Relaxed structures: R-3m RbTmS2(10-14) on P21/c As2Se3(010)

3 cells of RbTmS2(10-14) on 2 of As2Se3(010), with [20-2-1] along [100]; the film is strained by +1.5% and −3.1% in the plane and +0.7% along its normal. The learned potential PET-MAD placed the film on the substrate, for up to three pairs of terminations. DFT then relaxed up to 6 Å on each side of the interface, with the rest of the substrate held and the rest of the film rigid, and the same atoms of each slab alone.

The interface (40 As, 21 Rb, 42 S, 60 Se and 21 Tm atoms), relaxed in r2SCAN+rVV10:
184
Lattice="8.6126 0 0 -0.1093 12.1222 0 0 0 57.6" pbc="T T F"
Se 2.314 10.37 6.688
Se 6.62 10.37 6.688
Se 2.379 4.961 6.843
Se 6.686 4.961 6.843
As 3.853 12.05 7.537
As 8.16 12.05 7.537
As 3.94 3.297 7.679
As 8.246 3.297 7.679
Se 0.331 7.639 7.737
Se 4.638 7.639 7.737
Se 2.532 1.573 8.676
Se 6.838 1.573 8.676
As 1.745 9.346 8.771
As 6.052 9.346 8.771
As 1.745 6.024 8.89
As 6.051 6.024 8.89
Se 0.171 11.004 9.595
Se 4.478 11.004 9.595
Se 0.216 4.325 9.772
Se 4.523 4.325 9.772
Se 4.123 7.921 11.672
Se 8.43 7.921 11.672
Se 4.177 1.185 11.957
Se 8.484 1.185 11.957
As 2.615 6.195 12.519
As 6.922 6.195 12.519
As 2.608 2.859 12.738
As 6.914 2.859 12.738
Se 1.806 10.65 12.784
Se 6.112 10.65 12.784
Se 4.013 4.589 13.745
Se 8.32 4.589 13.745
As 0.4 8.92 13.791
As 4.707 8.92 13.791
As 0.517 0.134 14.009
As 4.823 0.134 14.009
Se 1.97 7.246 14.572
Se 6.276 7.246 14.572
Se 2.025 1.86 14.857
Se 6.331 1.86 14.857
Se 2.172 10.262 16.663
Se 6.478 10.262 16.663
Se 2.227 4.877 16.948
Se 6.534 4.877 16.948
As 3.68 11.988 17.51
As 7.987 11.988 17.51
As 3.797 3.203 17.729
As 8.103 3.203 17.729
Se 0.184 7.533 17.775
Se 4.49 7.533 17.775
Se 2.392 1.472 18.735
Se 6.698 1.472 18.735
As 1.589 9.264 18.782
As 5.895 9.264 18.782
As 1.582 5.927 19
As 5.888 5.927 19
Se 0.02 10.938 19.563
Se 4.326 10.938 19.563
Se 0.074 4.201 19.848
Se 4.38 4.201 19.848
Se 4.123 7.921 21.654
Se 8.43 7.921 21.654
Se 4.177 1.185 21.939
Se 8.484 1.185 21.939
As 2.615 6.195 22.501
As 6.922 6.195 22.501
As 2.608 2.859 22.72
As 6.914 2.859 22.72
Se 1.806 10.65 22.766
Se 6.112 10.65 22.766
Se 4.013 4.589 23.727
Se 8.32 4.589 23.727
As 0.4 8.92 23.773
As 4.707 8.92 23.773
As 0.517 0.134 23.991
As 4.823 0.134 23.991
Se 1.97 7.246 24.554
Se 6.276 7.246 24.554
Se 2.025 1.86 24.839
Se 6.331 1.86 24.839
Se 6.759 10.208 26.771
Se 6.832 4.981 26.922
Se 2.362 10.209 26.869
Se 2.409 4.977 27.015
As 3.937 11.974 27.482
As 8.19 12.019 27.512
As 8.309 3.21 27.613
As 4.04 3.264 27.554
Se 0.402 7.578 28.067
Se 4.724 7.579 28.104
Se 6.872 1.519 28.646
Se 2.706 1.522 28.663
As 6.195 9.321 28.986
As 1.765 9.36 29.033
As 6.226 5.894 29.096
As 1.795 5.855 29.151
Se 4.677 11.085 29.593
Se 4.743 4.109 29.695
Se 0.216 11.136 29.68
Se 0.286 4.06 29.811
Rb 3.282 7.656 31.955
S 5.842 9.641 32.245
S 5.858 5.643 32.327
S 5.894 1.578 32.416
Rb 3.15 11.765 32.405
Rb 3.227 3.565 32.501
Tm 7.56 3.592 32.715
Tm 7.494 11.715 32.705
S 0.775 1.598 32.848
S 0.782 5.679 32.814
Tm 7.551 7.651 32.773
S 0.751 9.649 32.804
S 7.558 3.634 35.333
S 7.516 7.658 35.348
S 7.483 11.665 35.322
Tm 0.764 1.597 35.534
Tm 0.762 5.642 35.53
Rb 4.995 5.649 35.497
Tm 0.73 9.682 35.525
Rb 4.95 9.674 35.453
Rb 5.067 1.596 35.552
S 2.541 3.619 35.788
S 2.511 7.667 35.784
S 2.471 11.717 35.78
S 0.625 1.623 38.235
S 0.588 5.664 38.235
S 0.552 9.704 38.235
Tm 2.445 3.605 38.495
Rb 6.754 3.6 38.498
Tm 2.409 7.645 38.495
Rb 6.718 7.64 38.498
Tm 2.372 11.686 38.495
Rb 6.681 11.681 38.498
S 4.306 1.539 38.758
S 4.27 5.579 38.758
S 4.233 9.62 38.758
S 2.336 3.643 41.208
S 2.299 7.684 41.208
S 2.263 11.725 41.208
Tm 4.192 1.584 41.467
Rb 8.501 1.579 41.47
Tm 4.156 5.625 41.467
Rb 8.465 5.62 41.47
Tm 4.12 9.666 41.467
Rb 8.428 9.661 41.47
S 6.017 3.559 41.73
S 5.98 7.6 41.73
S 5.944 11.64 41.73
S 4.083 1.623 44.18
S 4.046 5.664 44.18
S 4.01 9.704 44.18
Rb 1.599 3.6 44.442
Tm 5.903 3.605 44.44
Rb 1.563 7.64 44.442
Tm 5.867 7.645 44.44
Rb 1.526 11.681 44.442
Tm 5.83 11.686 44.44
S 7.764 1.539 44.703
S 7.728 5.579 44.703
S 7.691 9.62 44.703
S 5.819 3.578 47.226
S 5.782 7.618 47.226
S 5.746 11.659 47.226
Rb 3.404 1.564 47.499
Tm 7.637 1.565 47.469
Rb 3.368 5.605 47.499
Tm 7.601 5.606 47.469
Rb 3.331 9.646 47.499
Tm 7.564 9.647 47.469
S 0.885 3.592 47.609
S 0.848 7.632 47.609
S 0.812 11.673 47.609
S 7.678 1.561 50.236
S 7.642 5.601 50.236
S 7.605 9.642 50.236
Tm 0.932 3.587 50.25
Tm 0.895 7.628 50.25
Tm 0.859 11.669 50.25
S 2.641 1.577 50.722
S 2.605 5.617 50.722
S 2.568 9.658 50.722
Rb 5.175 3.59 50.807
Rb 5.138 7.631 50.807
Rb 5.102 11.671 50.807

The strained slab of R-3m RbTmS2(10-14) alone (21 Rb, 42 S and 21 Tm atoms), relaxed in r2SCAN+rVV10:
84
Lattice="8.6126 0 0 -0.1093 12.1222 0 0 0 32" pbc="T T F"
Rb 3.291 3.625 6.732
Rb 3.254 7.665 6.728
Rb 3.218 11.704 6.732
S 5.91 1.594 6.841
S 5.874 5.634 6.841
S 5.836 9.675 6.844
S 0.8 1.612 7.336
Tm 7.548 3.624 7.33
S 0.763 5.653 7.336
Tm 7.512 7.665 7.33
S 0.727 9.693 7.336
Tm 7.475 11.706 7.33
S 7.588 3.622 9.906
S 7.552 7.663 9.906
S 7.515 11.704 9.906
Rb 5.067 1.609 10.03
Rb 5.03 5.651 10.03
Rb 4.996 9.69 10.035
Tm 0.837 1.61 10.057
Tm 0.8 5.65 10.056
Tm 0.764 9.691 10.056
S 2.584 3.637 10.297
S 2.547 7.678 10.297
S 2.511 11.718 10.297
S 0.689 1.632 12.77
S 0.652 5.673 12.77
S 0.616 9.714 12.77
Tm 2.509 3.614 13.03
Rb 6.818 3.609 13.033
Rb 6.781 7.65 13.033
Tm 2.472 7.655 13.03
Tm 2.436 11.695 13.03
Rb 6.745 11.691 13.033
S 4.37 1.548 13.293
S 4.333 5.589 13.293
S 4.297 9.629 13.293
S 2.399 3.653 15.742
S 2.363 7.693 15.742
S 2.326 11.734 15.742
Tm 4.256 1.594 16.002
Rb 8.565 1.589 16.005
Tm 4.22 5.634 16.002
Rb 8.528 5.629 16.005
Tm 4.183 9.675 16.002
Rb 8.492 9.67 16.005
S 6.08 3.568 16.265
S 6.044 7.609 16.265
S 6.008 11.65 16.265
S 4.147 1.632 18.715
S 4.11 5.673 18.715
S 4.074 9.714 18.715
Rb 1.663 3.609 18.977
Tm 5.967 3.614 18.975
Rb 1.627 7.65 18.977
Tm 5.93 7.655 18.975
Rb 1.59 11.691 18.977
Tm 5.894 11.695 18.975
S 7.828 1.548 19.238
S 7.791 5.589 19.238
S 7.755 9.63 19.238
S 5.882 3.587 21.761
S 5.846 7.628 21.761
S 5.809 11.669 21.761
Rb 3.468 1.574 22.034
Tm 7.701 1.575 22.004
Rb 3.432 5.614 22.034
Tm 7.664 5.615 22.004
Rb 3.395 9.655 22.034
Tm 7.628 9.656 22.004
S 0.949 3.601 22.144
S 0.912 7.642 22.144
S 0.876 11.682 22.144
S 7.742 1.57 24.771
Tm 0.995 3.597 24.785
S 7.705 5.611 24.771
Tm 0.959 7.637 24.785
S 7.669 9.652 24.771
Tm 0.922 11.678 24.785
S 2.705 1.586 25.257
Rb 5.238 3.599 25.342
S 2.668 5.627 25.257
Rb 5.202 7.64 25.342
S 2.632 9.668 25.257
Rb 5.165 11.681 25.342
